Relaxed surfaces of Zn3HgSb8 (P21)

Miller indices refer to the conventional cell with roughly a = 6.0 Å, b = 6.0 Å, c = 21.3 Å, beta = 89.6°. A slab's termination, or an adsorbate's site, needn't be the most stable one. Unless it was free, the lattice is the bulk crystal's, which may come from another functional.

A (001) slab (2 Hg, 16 Sb and 6 Zn atoms), relaxed in r2SCAN+rVV10 with the first 12 atoms held:
24
Lattice="5.9652 0 0 0 5.9815 0 0 0 33.4107" pbc="T T F"
Hg 3.824 3.781 12.43
Sb 5.813 1.867 12.476
Sb 4.841 5.811 14.109
Sb 1.796 3 14.176
Zn 0.853 5.015 15.644
Sb 2.762 0.887 15.736
Sb 5.67 3.947 17.749
Zn 3.808 2.048 17.853
Sb 1.836 3.041 19.328
Sb 4.616 0.051 19.373
Zn 2.644 5.038 20.848
Sb 0.782 0.956 20.952
Sb 3.495 1.79 6.891
Zn 5.211 3.58 7.694
Sb 1.573 2.822 8.653
Sb 4.693 5.932 8.727
Zn 0.749 0.872 10.222
Sb 2.58 4.943 10.26
Sb 3.681 3.887 22.97
Zn 5.605 2.047 23.05
Sb 4.763 5.943 24.525
Sb 1.57 2.884 24.611
Hg 2.35 0.466 25.76
Sb 0.421 4.638 26.452

A (10-3) slab (6 Hg, 48 Sb and 18 Zn atoms), relaxed in r2SCAN+rVV10:
72
Lattice="5.9815 0 0 0 27.9247 0 0 0 27.7883" pbc="T T F"
Sb 0.082 6.742 6.668
Sb 5.723 14.715 7.548
Sb 5.005 2.382 7.932
Hg 4.175 5.063 7.88
Zn 5.191 8.797 7.921
Sb 0.918 17.242 7.973
Sb 2.667 0.734 8.17
Zn 1.586 13.251 8.697
Sb 1.813 6.278 8.844
Sb 0.87 10.69 8.856
Zn 3.889 26.558 8.951
Sb 2.929 8.843 9.268
Zn 4.932 18.237 9.341
Sb 0.303 22.2 9.353
Sb 3.843 14.252 9.676
Sb 2.84 16.844 10.065
Sb 5.266 24.769 10.18
Sb 4.311 20.542 10.48
Sb 5.768 2.862 10.587
Sb 1.959 1.037 10.884
Zn 0.838 5.274 11.05
Zn 2.113 22.072 11.316
Sb 5.793 10.947 11.498
Hg 0.996 26.498 11.569
Sb 3.028 24.477 11.828
Hg 3.73 8.999 11.941
Zn 4.981 13.414 11.894
Zn 3.845 2.254 12.276
Sb 4.932 6.555 12.434
Zn 1.91 17.103 12.498
Sb 5.837 19.039 12.483
Sb 2.822 4.673 12.719
Sb 0.841 14.821 13.246
Sb 1.846 10.462 13.353
Sb 3.001 13.046 13.608
Sb 0.804 21.429 13.602
Sb 3.795 18.068 14.187
Sb 0.01 26.451 14.18
Sb 4.836 1.11 14.435
Sb 3.832 24.677 14.543
Sb 5.813 6.899 15.07
Sb 2.846 20.458 15.305
Zn 4.901 22.394 15.291
Sb 1.941 5.017 15.354
Zn 0.854 9.318 15.513
Hg 0.739 2.573 15.847
Zn 1.99 26.083 15.894
Sb 0.037 15.02 15.96
Hg 3.987 12.999 16.219
Sb 2.802 0.625 16.29
Zn 5.104 17.425 16.472
Zn 3.829 6.299 16.738
Sb 4.95 10.535 16.905
Sb 2.777 8.711 17.201
Sb 1.32 18.956 17.308
Sb 2.275 14.728 17.609
Sb 5.831 22.653 17.724
Sb 0.852 25.245 18.112
Sb 3.294 17.297 18.436
Zn 1.941 21.26 18.447
Sb 5.92 2.729 18.521
Zn 0.899 12.939 18.837
Sb 3.861 0.882 18.932
Sb 4.804 5.294 18.945
Zn 4.577 26.246 19.092
Sb 5.658 10.838 19.618
Sb 3.908 22.255 19.815
Zn 2.2 2.775 19.867
Hg 1.184 6.509 19.908
Sb 2.015 9.191 19.857
Sb 2.732 24.782 20.24
Sb 3.073 4.831 21.121

A (001) slab (2 Hg, 16 Sb and 6 Zn atoms), relaxed in r2SCAN+rVV10 with the first 12 atoms held:
24
Lattice="5.9652 0 0 0 5.9815 0 0 0 33.5664" pbc="T T F"
Zn 5.437 2.025 12.447
Sb 3.528 3.878 12.356
Sb 4.493 0.01 13.915
Sb 1.449 2.82 13.982
Sb 0.477 4.858 15.615
Hg 2.465 0.79 15.661
Sb 3.69 1.978 17.831
Zn 5.532 3.876 17.87
Sb 1.528 2.88 19.361
Sb 4.761 5.871 19.422
Zn 0.758 0.885 20.913
Sb 2.6 4.968 20.952
Sb 5.684 4.112 6.929
Zn 3.962 2.329 7.73
Sb 1.628 3.068 8.695
Sb 4.496 5.963 8.758
Zn 2.476 5.028 10.235
Sb 0.622 0.959 10.34
Hg 3.805 3.733 23.103
Sb 5.83 1.856 23.181
Sb 4.768 5.833 24.791
Sb 1.828 2.956 24.909
Zn 1.141 5.332 25.834
Sb 2.942 1.057 26.633

A (013) slab (6 Hg, 48 Sb and 18 Zn atoms), relaxed in r2SCAN+rVV10 with the first 28 atoms held:
72
Lattice="5.9652 0 0 -0.1623 27.8516 0 0 0 27.8465" pbc="T T F"
Zn 5.37 11.369 11.358
Sb 1.366 9.587 11.557
Sb 4.292 23.576 11.715
Zn 2.32 21.808 11.905
Hg 2.303 14.923 12.15
Zn 3.483 26.025 12.263
Sb 3.365 19.44 12.382
Sb 1.287 17.515 12.621
Sb 4.679 3.461 12.729
Zn 0.69 1.775 13.109
Sb 5.651 6.023 13.235
Sb 0.458 22.952 13.425
Sb 5.345 27.328 13.649
Sb 4.599 11.467 13.884
Sb 1.511 25.537 13.973
Sb 2.437 9.715 14.179
Sb 3.528 14.029 14.456
Sb 2.6 2.899 14.585
Hg 3.662 7.291 14.669
Sb 4.331 19.61 15.002
Sb 1.634 5.453 15.197
Sb 0.315 17.579 15.231
Zn 0.596 10.968 15.606
Zn 5.275 22.031 15.598
Zn 5.37 15.222 15.933
Sb 1.366 13.441 16.132
Sb 4.292 27.43 16.289
Zn 2.32 25.661 16.479
Sb 4.513 19.616 6.781
Sb 3.349 15.543 7.744
Sb 0.992 13.913 7.852
Zn 2.686 18.088 7.895
Sb 4.325 27.471 7.855
Zn 3.718 21.676 8.071
Sb 5.801 2.056 8.387
Hg 2.426 11.713 8.451
Sb 0.406 19.108 8.841
Zn 0.219 26.033 8.969
Sb 5.367 23.5 9.078
Sb 4.679 7.319 9.196
Sb 1.474 21.67 9.431
Hg 3.789 3.105 9.893
Sb 3.698 9.882 10.009
Sb 2.483 26.907 10.001
Sb 2.779 5.689 10.271
Sb 4.265 15.765 10.376
Sb 1.567 1.558 10.594
Sb 0.29 13.742 10.603
Zn 0.704 7.093 11.039
Zn 5.266 18.16 11.016
Hg 2.267 18.852 16.747
Zn 3.751 2.062 16.81
Sb 3.334 23.281 16.995
Sb 4.645 7.391 17.327
Sb 1.19 21.416 17.297
Sb 5.861 3.508 17.543
Zn 0.811 5.951 17.848
Sb 5.722 9.903 17.86
Sb 0.629 27.092 17.867
Sb 4.541 15.401 18.416
Sb 1.761 1.838 18.662
Sb 2.451 13.583 18.777
Hg 3.383 10.883 18.988
Sb 3.533 17.983 19.043
Zn 5.303 25.326 19.185
Sb 2.746 6.797 19.379
Zn 0.83 15.441 19.757
Sb 3.963 23.256 19.762
Zn 5.806 19.13 19.893
Sb 0.402 21.699 19.961
Sb 1.467 9.215 20.056
Sb 1.597 17.526 21.031

A (103) slab (6 Hg, 48 Sb and 18 Zn atoms), relaxed in r2SCAN+rVV10:
72
Lattice="5.9815 0 0 0 27.716 0 0 0 27.6828" pbc="T T F"
Sb 2.645 3.933 6.67
Sb 3.146 23.201 7.297
Hg 3.642 1.63 7.673
Sb 1.974 20.673 7.751
Zn 4.6 5.142 8
Sb 3.985 7.714 7.977
Sb 0.361 9.335 8.231
Zn 1.345 24.683 8.507
Sb 1.961 27.264 8.75
Sb 0.892 4.028 8.899
Zn 4.917 11.289 8.968
Zn 3.935 19.701 9.138
Sb 2.704 15.547 9.173
Sb 5.9 1.372 9.287
Sb 5.062 23.635 9.39
Sb 0.073 21.058 9.871
Sb 3.502 12.986 10.259
Sb 4.445 17.408 10.352
Sb 3.166 7.288 10.619
Sb 1.009 9.139 10.975
Zn 2.104 4.888 11.057
Hg 0.726 15.811 11.132
Sb 3.003 27.147 11.385
Zn 1.816 11.511 11.68
Hg 3.788 24.497 11.686
Zn 5.04 1.143 11.768
Sb 5.794 13.282 11.859
Sb 4.019 3.517 12.327
Zn 5.095 7.847 12.305
Zn 0.943 20.756 12.337
Sb 2.968 18.845 12.428
Sb 0.122 5.425 12.722
Sb 1.889 23.088 13.157
Sb 0.908 27.575 13.209
Sb 2.07 16.485 13.647
Sb 5.811 24.952 13.579
Sb 5.061 19.863 14.036
Sb 2.82 11.396 14.104
Sb 3.899 8.774 14.473
Sb 4.88 13.26 14.526
Sb 3.113 3.207 14.96
Zn 3.934 15.592 15.346
Sb 5.958 17.504 15.255
Zn 2.104 0.786 15.378
Sb 1.028 5.115 15.355
Sb 2.804 23.066 15.824
Zn 2.049 7.49 15.915
Hg 0.798 11.851 15.996
Zn 4.807 24.838 16.003
Sb 0.012 9.202 16.298
Zn 5.095 3.745 16.626
Hg 3.717 20.538 16.551
Sb 4 27.209 16.708
Sb 0.176 1.345 17.064
Sb 1.454 18.94 17.331
Sb 0.511 23.363 17.423
Sb 3.064 15.29 17.812
Sb 2.071 12.713 18.293
Sb 2.909 7.26 18.396
Zn 0.944 16.647 18.545
Sb 5.695 20.801 18.51
Zn 1.926 25.06 18.715
Sb 3.883 4.605 18.783
Sb 4.951 9.085 18.933
Zn 4.336 11.665 19.175
Sb 3.351 27.014 19.452
Sb 0.995 0.919 19.706
Zn 1.61 3.49 19.683
Sb 4.965 15.675 19.932
Hg 0.651 7.003 20.01
Sb 0.155 13.148 20.386
Sb 5.636 4.7 21.013
